Relaxed structures: Fm-3m NaCl(100) on P41212 TeO2(100)

7 cells of NaCl(100) on 3 of TeO2(100), with [01-3] along [011]; the film is strained by +3.0% and −2.0% in the plane and +0.0% along its normal. The learned potential PET-MAD placed the film on the substrate, for up to three pairs of terminations. DFT then relaxed up to 6 Å on each side of the interface, with the rest of the substrate held and the rest of the film rigid, and the same atoms of each slab alone.

The interface (49 Cl, 49 Na, 96 O and 48 Te atoms), relaxed in r2SCAN+rVV10:
242
Lattice="4.7759 7.6001 0 -9.5518 7.6001 0 0 0 51.2" pbc="T T F"
Te -4.876 7.51 6.616
Te -0.1 7.51 6.616
Te 4.676 7.51 6.616
O -6.37 6.397 6.791
O -1.594 6.397 6.791
O 3.181 6.397 6.791
O -0.716 1.507 7.354
O -5.492 9.107 7.354
O -0.716 9.107 7.354
O -3.124 4.142 7.587
O 1.652 4.142 7.587
O -3.124 11.742 7.587
O -8.668 6.99 8.175
O -3.892 6.99 8.175
O 0.884 6.99 8.175
Te -2.534 5.553 8.572
Te 2.242 5.553 8.572
Te -2.534 13.153 8.572
Te -2.299 2.028 8.825
Te -7.075 9.628 8.825
Te -2.299 9.628 8.825
O -1.153 3.411 9.409
O -5.928 11.011 9.409
O -1.153 11.011 9.409
O -6.433 8.184 9.915
O -1.657 8.184 9.915
O 3.119 8.184 9.915
O -4.053 5.252 10.008
O 0.723 5.252 10.008
O -4.053 12.852 10.008
O 1.242 2.409 10.471
O -3.534 10.009 10.471
O 1.242 10.009 10.471
Te -4.66 3.823 11.075
Te 0.116 3.823 11.075
Te -4.66 11.423 11.075
Te -4.909 7.614 11.236
Te -0.133 7.615 11.236
Te 4.643 7.615 11.236
O -6.035 6.19 11.786
O -1.259 6.19 11.786
O 3.517 6.19 11.786
O -3.045 4.289 12.336
O 1.731 4.289 12.336
O -3.045 11.889 12.336
O -0.656 1.411 12.413
O -5.432 9.011 12.413
O -0.656 9.011 12.413
O -8.396 7.111 12.912
O -3.62 7.111 12.912
O 1.155 7.111 12.912
Te -2.497 5.7 13.459
Te 2.279 5.7 13.459
Te -2.497 13.3 13.459
Te -2.279 1.9 13.678
Te -7.055 9.5 13.678
Te -2.279 9.5 13.678
O -1.155 3.311 14.225
O -5.931 10.911 14.225
O -1.155 10.911 14.225
O -4.119 5.211 14.724
O 0.656 5.211 14.724
O -4.119 12.811 14.724
O -6.507 8.089 14.801
O -1.731 8.089 14.801
O 3.045 8.089 14.801
O 1.233 2.389 15.3
O -3.543 9.989 15.3
O 1.233 9.989 15.3
Te -4.667 3.8 15.847
Te 0.109 3.8 15.847
Te -4.667 11.4 15.847
Te -4.885 7.6 16.066
Te -0.109 7.6 16.066
Te 4.667 7.6 16.066
O -6.008 6.189 16.613
O -1.233 6.189 16.613
O 3.543 6.189 16.613
O -3.045 4.289 17.112
O 1.731 4.289 17.112
O -3.045 11.889 17.112
O -0.656 1.411 17.189
O -5.432 9.011 17.189
O -0.656 9.011 17.189
O -8.396 7.111 17.688
O -3.62 7.111 17.688
O 1.155 7.111 17.688
Te -2.497 5.7 18.235
Te 2.279 5.7 18.235
Te -2.497 13.3 18.235
Te -2.279 1.9 18.453
Te -7.055 9.5 18.453
Te -2.279 9.5 18.453
O -1.155 3.311 19.001
O -5.931 10.911 19.001
O -1.155 10.911 19.001
O -4.119 5.211 19.5
O 0.656 5.211 19.5
O -4.119 12.811 19.5
O -6.507 8.089 19.577
O -1.731 8.089 19.577
O 3.045 8.089 19.577
O 1.237 2.385 20.113
O -3.526 9.984 20.102
O 1.226 9.976 20.111
Te -4.652 3.81 20.654
Te 0.126 3.818 20.657
Te -4.634 11.412 20.657
Te -4.849 7.601 20.801
Te 4.652 7.643 20.835
Te -0.143 7.627 20.852
O -1.176 6.137 21.372
O -5.903 6.16 21.417
O 3.607 6.191 21.458
O -3.047 4.326 21.91
O 1.701 4.368 21.919
O -5.433 8.981 21.936
O -3.034 11.955 21.906
O -0.756 1.402 21.981
O -0.805 8.938 22.036
O -3.504 7.2 22.421
O -8.236 7.254 22.355
O 1.203 7.196 22.464
Te -2.463 5.745 23.01
Te -7.246 5.792 23.013
Te 2.294 5.776 23.043
Te -6.992 9.355 23.253
Te 2.487 9.296 23.391
Te -2.273 9.364 23.468
O -5.712 10.837 23.657
O -1.05 3.208 23.838
O -0.967 10.823 23.795
O -4.165 13.049 24.182
O -4.003 5.272 24.325
O 0.687 5.253 24.371
O 3.078 7.956 24.442
O -6.462 8.06 24.412
O -1.738 8.095 24.638
O 1.496 2.528 24.993
O 1.381 10.102 25.2
O -3.339 10.427 25.203
Te -4.785 11.589 25.17
Te 0.109 3.729 25.263
Te -4.695 3.826 25.295
Na -7.278 8.437 26.681
Na -1.911 7.457 26.905
Cl -2.653 4.638 27.627
Na 1.622 9.316 27.581
Cl -3.325 13.117 27.566
Cl -0.438 1.395 27.743
Cl 0.77 6.664 27.745
Cl -4.666 7.828 27.712
Na 3.514 6.292 27.908
Cl -1.084 9.983 27.883
Cl -6.734 11.126 27.886
Na -3.783 10.348 28.007
Na -5.39 5.267 28.123
Na 0.089 4.086 28.295
Na -0.481 1.298 30.632
Cl 3.538 6.202 30.623
Na 0.784 6.806 30.61
Cl -1.929 7.276 30.637
Na -4.637 7.847 30.601
Cl 1.576 9.48 30.551
Na -3.293 13.3 30.645
Na -2.613 4.609 30.651
Cl -5.341 5.1 30.715
Cl -7.35 8.346 30.657
Na -1.17 9.93 30.67
Cl -3.912 10.569 30.663
Na -6.669 11.029 30.659
Cl 0.129 4.046 30.811
Cl -0.535 1.316 33.442
Na 0.147 4.03 33.442
Cl -2.582 4.573 33.442
Na -5.311 5.116 33.442
Na 3.559 6.202 33.442
Cl 0.83 6.745 33.442
Na -1.899 7.287 33.442
Cl -4.628 7.83 33.442
Na -7.357 8.373 33.442
Na 1.512 9.459 33.442
Cl -1.217 10.002 33.442
Na -3.946 10.544 33.442
Cl -6.675 11.087 33.442
Cl -3.264 13.259 33.442
Na -0.535 1.316 36.218
Cl 0.147 4.03 36.218
Na -2.582 4.573 36.218
Cl -5.311 5.116 36.218
Cl 3.559 6.202 36.218
Na 0.83 6.745 36.218
Cl -1.899 7.287 36.218
Na -4.628 7.83 36.218
Cl -7.357 8.373 36.218
Cl 1.512 9.459 36.218
Na -1.217 10.002 36.218
Cl -3.946 10.544 36.218
Na -6.675 11.087 36.218
Na -3.264 13.259 36.218
Cl -0.535 1.316 38.994
Na 0.147 4.03 38.994
Cl -2.582 4.573 38.994
Na -5.311 5.116 38.994
Na 3.559 6.202 38.994
Cl 0.83 6.745 38.994
Na -1.899 7.287 38.994
Cl -4.628 7.83 38.994
Na -7.357 8.373 38.994
Na 1.512 9.459 38.994
Cl -1.217 10.002 38.994
Na -3.946 10.544 38.994
Cl -6.675 11.087 38.994
Cl -3.264 13.259 38.994
Na -0.522 1.322 41.787
Cl 0.15 4.03 41.758
Na -2.569 4.58 41.787
Cl -5.308 5.116 41.758
Cl 3.561 6.201 41.758
Na 0.842 6.751 41.787
Cl -1.897 7.287 41.758
Na -4.616 7.837 41.787
Cl -7.355 8.373 41.758
Cl 1.515 9.459 41.758
Na -1.205 10.008 41.787
Cl -3.944 10.544 41.758
Na -6.663 11.094 41.787
Na -3.251 13.265 41.787
Na 0.153 4.031 44.49
Na -5.305 5.117 44.49
Na 3.564 6.202 44.49
Na -1.894 7.288 44.49
Na -7.352 8.374 44.49
Na 1.517 9.46 44.49
Na -3.941 10.545 44.49
Cl -0.531 1.314 44.596
Cl -2.578 4.572 44.596
Cl 0.834 6.743 44.596
Cl -4.624 7.829 44.596
Cl -1.213 10 44.596
Cl -6.671 11.086 44.596
Cl -3.26 13.257 44.596

The strained slab of Fm-3m NaCl(100) alone (49 Cl and 49 Na atoms), relaxed in r2SCAN+rVV10:
98
Lattice="4.7759 7.6001 0 -9.5518 7.6001 0 0 0 30.24" pbc="T T F"
Cl -0.537 1.317 6.746
Cl -2.585 4.571 6.747
Cl -4.631 7.831 6.745
Cl -1.219 10.001 6.745
Cl -6.676 11.087 6.744
Cl -3.264 13.259 6.745
Na 0.146 4.035 6.849
Cl 0.826 6.739 6.751
Na -7.357 8.376 6.849
Na -3.946 10.542 6.849
Na -5.311 5.119 6.851
Na 3.561 6.205 6.851
Na -1.902 7.288 6.855
Na 1.509 9.457 6.851
Na -0.539 1.318 9.544
Na -2.586 4.574 9.545
Na 0.825 6.742 9.548
Na -4.635 7.831 9.546
Na -1.221 10.003 9.546
Na -6.677 11.091 9.546
Na -3.267 13.261 9.543
Cl 0.142 4.029 9.581
Cl -5.318 5.116 9.581
Cl 3.553 6.204 9.581
Cl -1.907 7.286 9.58
Cl -7.361 8.374 9.58
Cl 1.505 9.46 9.579
Cl -3.952 10.545 9.579
Cl -0.543 1.317 12.343
Na 0.139 4.031 12.343
Cl -2.59 4.574 12.343
Na -5.319 5.117 12.343
Na 3.551 6.203 12.343
Cl 0.822 6.745 12.343
Na -1.908 7.288 12.343
Cl -4.637 7.831 12.343
Na -7.366 8.374 12.343
Na 1.504 9.46 12.343
Cl -1.225 10.002 12.343
Na -3.954 10.545 12.343
Cl -6.683 11.088 12.343
Cl -3.272 13.26 12.343
Na -0.543 1.317 15.118
Cl 0.139 4.031 15.118
Na -2.59 4.574 15.118
Cl -5.319 5.117 15.118
Cl 3.551 6.203 15.118
Na 0.822 6.745 15.118
Cl -1.908 7.288 15.118
Na -4.637 7.831 15.118
Cl -7.366 8.374 15.118
Cl 1.504 9.46 15.118
Na -1.225 10.002 15.118
Cl -3.954 10.545 15.118
Na -6.683 11.088 15.118
Na -3.272 13.26 15.118
Cl -0.543 1.317 17.894
Na 0.139 4.031 17.894
Cl -2.59 4.574 17.894
Na -5.319 5.117 17.894
Na 3.551 6.203 17.894
Cl 0.822 6.745 17.894
Na -1.908 7.288 17.894
Cl -4.637 7.831 17.894
Na -7.366 8.374 17.894
Na 1.504 9.46 17.894
Cl -1.225 10.002 17.894
Na -3.954 10.545 17.894
Cl -6.683 11.088 17.894
Cl -3.272 13.26 17.894
Na -0.531 1.323 20.687
Cl 0.142 4.031 20.658
Na -2.577 4.58 20.687
Cl -5.316 5.116 20.658
Cl 3.553 6.202 20.658
Na 0.834 6.752 20.687
Cl -1.905 7.288 20.658
Na -4.624 7.838 20.687
Cl -7.363 8.374 20.658
Cl 1.506 9.459 20.658
Na -1.213 10.009 20.687
Cl -3.952 10.545 20.658
Na -6.671 11.095 20.687
Na -3.26 13.266 20.687
Na 0.145 4.032 23.39
Na -5.314 5.117 23.39
Na 3.556 6.203 23.39
Na -1.902 7.289 23.39
Na -7.36 8.375 23.39
Na 1.509 9.46 23.39
Na -3.949 10.546 23.39
Cl -0.539 1.315 23.496
Cl -2.586 4.572 23.496
Cl 0.826 6.744 23.496
Cl -4.633 7.83 23.496
Cl -1.221 10.001 23.496
Cl -6.679 11.087 23.496
Cl -3.268 13.258 23.496
